Relaxed structures from a DFT study of Mo (Im-3m); under a constant hydrostatic tension of 2 GPa, in tension along [100]

They can include metastable forms, forms that only their symmetry keeps from distorting, and reference structures, such as a clean host or a free molecule. Many lattices were held, and may come from another functional.

The crystal (Mo), relaxed in r2SCAN with its tensile strain held at 1% and its other strains free, under a hydrostatic tension of 2 GPa:
{"group": "I4/mmm", "cell": {"a": 3.151, "c": 3.191}, "sites": [["Mo", "2a", 0, 0, 0]]}

The crystal (Mo), relaxed in r2SCAN with its tensile strain held at 2.5% and its other strains free, under a hydrostatic tension of 2 GPa:
{"group": "I4/mmm", "cell": {"a": 3.14, "c": 3.238}, "sites": [["Mo", "2a", 0, 0, 0]]}

The crystal (Mo), relaxed in r2SCAN with its tensile strain held at 5% and its other strains free, under a hydrostatic tension of 2 GPa:
{"group": "I4/mmm", "cell": {"a": 3.123, "c": 3.317}, "sites": [["Mo", "2a", 0, 0, 0]]}

The crystal (Mo), relaxed in r2SCAN with its tensile strain held at 7.5% and its other strains free, under a hydrostatic tension of 2 GPa:
{"group": "I4/mmm", "cell": {"a": 3.104, "c": 3.396}, "sites": [["Mo", "2a", 0, 0, 0]]}

The crystal (Mo), relaxed in r2SCAN with its tensile strain held at 10% and its other strains free, under a hydrostatic tension of 2 GPa:
{"group": "I4/mmm", "cell": {"a": 3.083, "c": 3.475}, "sites": [["Mo", "2a", 0, 0, 0]]}

The crystal (Mo), relaxed in r2SCAN with its tensile strain held at 15% and its other strains free, under a hydrostatic tension of 2 GPa:
{"group": "I4/mmm", "cell": {"a": 3.029, "c": 3.633}, "sites": [["Mo", "2a", 0, 0, 0]]}

The crystal (Mo), relaxed in r2SCAN with its tensile strain held at 12.5% and its other strains free, under a hydrostatic tension of 2 GPa:
{"group": "I4/mmm", "cell": {"a": 3.06, "c": 3.554}, "sites": [["Mo", "2a", 0, 0, 0]]}

The crystal (Mo), relaxed in PBEsol with its tensile strain held at 1% and its other strains free, under a hydrostatic tension of 2 GPa:
{"group": "I4/mmm", "cell": {"a": 3.13, "c": 3.169}, "sites": [["Mo", "2a", 0, 0, 0]]}

The crystal (Mo), relaxed in PBEsol with its tensile strain held at 2.5% and its other strains free, under a hydrostatic tension of 2 GPa:
{"group": "I4/mmm", "cell": {"a": 3.119, "c": 3.216}, "sites": [["Mo", "2a", 0, 0, 0]]}

The crystal (Mo), relaxed in PBEsol with its tensile strain held at 5% and its other strains free, under a hydrostatic tension of 2 GPa:
{"group": "I4/mmm", "cell": {"a": 3.1, "c": 3.295}, "sites": [["Mo", "2a", 0, 0, 0]]}

The crystal (Mo), relaxed in PBEsol with its tensile strain held at 7.5% and its other strains free, under a hydrostatic tension of 2 GPa:
{"group": "I4/mmm", "cell": {"a": 3.081, "c": 3.373}, "sites": [["Mo", "2a", 0, 0, 0]]}

The crystal (Mo), relaxed in PBEsol with its tensile strain held at 10% and its other strains free, under a hydrostatic tension of 2 GPa:
{"group": "I4/mmm", "cell": {"a": 3.06, "c": 3.452}, "sites": [["Mo", "2a", 0, 0, 0]]}

The crystal (Mo), relaxed in PBEsol with its tensile strain held at 15% and its other strains free, under a hydrostatic tension of 2 GPa:
{"group": "I4/mmm", "cell": {"a": 3.001, "c": 3.609}, "sites": [["Mo", "2a", 0, 0, 0]]}

The crystal (Mo), relaxed in PBEsol with its tensile strain held at 13.75% and its other strains free, under a hydrostatic tension of 2 GPa:
{"group": "I4/mmm", "cell": {"a": 3.018, "c": 3.569}, "sites": [["Mo", "2a", 0, 0, 0]]}

The crystal (Mo), relaxed in PBEsol with its tensile strain held at 12.5% and its other strains free, under a hydrostatic tension of 2 GPa:
{"group": "I4/mmm", "cell": {"a": 3.034, "c": 3.53}, "sites": [["Mo", "2a", 0, 0, 0]]}

The crystal (Mo), relaxed in PBEsol with its tensile strain held at 11.25% and its other strains free, under a hydrostatic tension of 2 GPa:
{"group": "I4/mmm", "cell": {"a": 3.047, "c": 3.491}, "sites": [["Mo", "2a", 0, 0, 0]]}

The crystal (Mo), relaxed in RPBE with its tensile strain held at 1% and its other strains free, under a hydrostatic tension of 2 GPa:
{"group": "I4/mmm", "cell": {"a": 3.176, "c": 3.216}, "sites": [["Mo", "2a", 0, 0, 0]]}

The crystal (Mo), relaxed in RPBE with its tensile strain held at 2.5% and its other strains free, under a hydrostatic tension of 2 GPa:
{"group": "I4/mmm", "cell": {"a": 3.165, "c": 3.264}, "sites": [["Mo", "2a", 0, 0, 0]]}

The crystal (Mo), relaxed in RPBE with its tensile strain held at 5% and its other strains free, under a hydrostatic tension of 2 GPa:
{"group": "I4/mmm", "cell": {"a": 3.147, "c": 3.343}, "sites": [["Mo", "2a", 0, 0, 0]]}

The crystal (Mo), relaxed in RPBE with its tensile strain held at 7.5% and its other strains free, under a hydrostatic tension of 2 GPa:
{"group": "I4/mmm", "cell": {"a": 3.127, "c": 3.423}, "sites": [["Mo", "2a", 0, 0, 0]]}

The crystal (Mo), relaxed in RPBE with its tensile strain held at 10% and its other strains free, under a hydrostatic tension of 2 GPa:
{"group": "I4/mmm", "cell": {"a": 3.107, "c": 3.503}, "sites": [["Mo", "2a", 0, 0, 0]]}

The crystal (Mo), relaxed in RPBE with its tensile strain held at 15% and its other strains free, under a hydrostatic tension of 2 GPa:
{"group": "I4/mmm", "cell": {"a": 3.049, "c": 3.662}, "sites": [["Mo", "2a", 0, 0, 0]]}

The crystal (Mo), relaxed in RPBE with its tensile strain held at 13.75% and its other strains free, under a hydrostatic tension of 2 GPa:
{"group": "I4/mmm", "cell": {"a": 3.066, "c": 3.622}, "sites": [["Mo", "2a", 0, 0, 0]]}

The crystal (Mo), relaxed in RPBE with its tensile strain held at 12.5% and its other strains free, under a hydrostatic tension of 2 GPa:
{"group": "I4/mmm", "cell": {"a": 3.081, "c": 3.582}, "sites": [["Mo", "2a", 0, 0, 0]]}

The crystal (Mo), relaxed in RPBE with its tensile strain held at 11.25% and its other strains free, under a hydrostatic tension of 2 GPa:
{"group": "I4/mmm", "cell": {"a": 3.094, "c": 3.542}, "sites": [["Mo", "2a", 0, 0, 0]]}
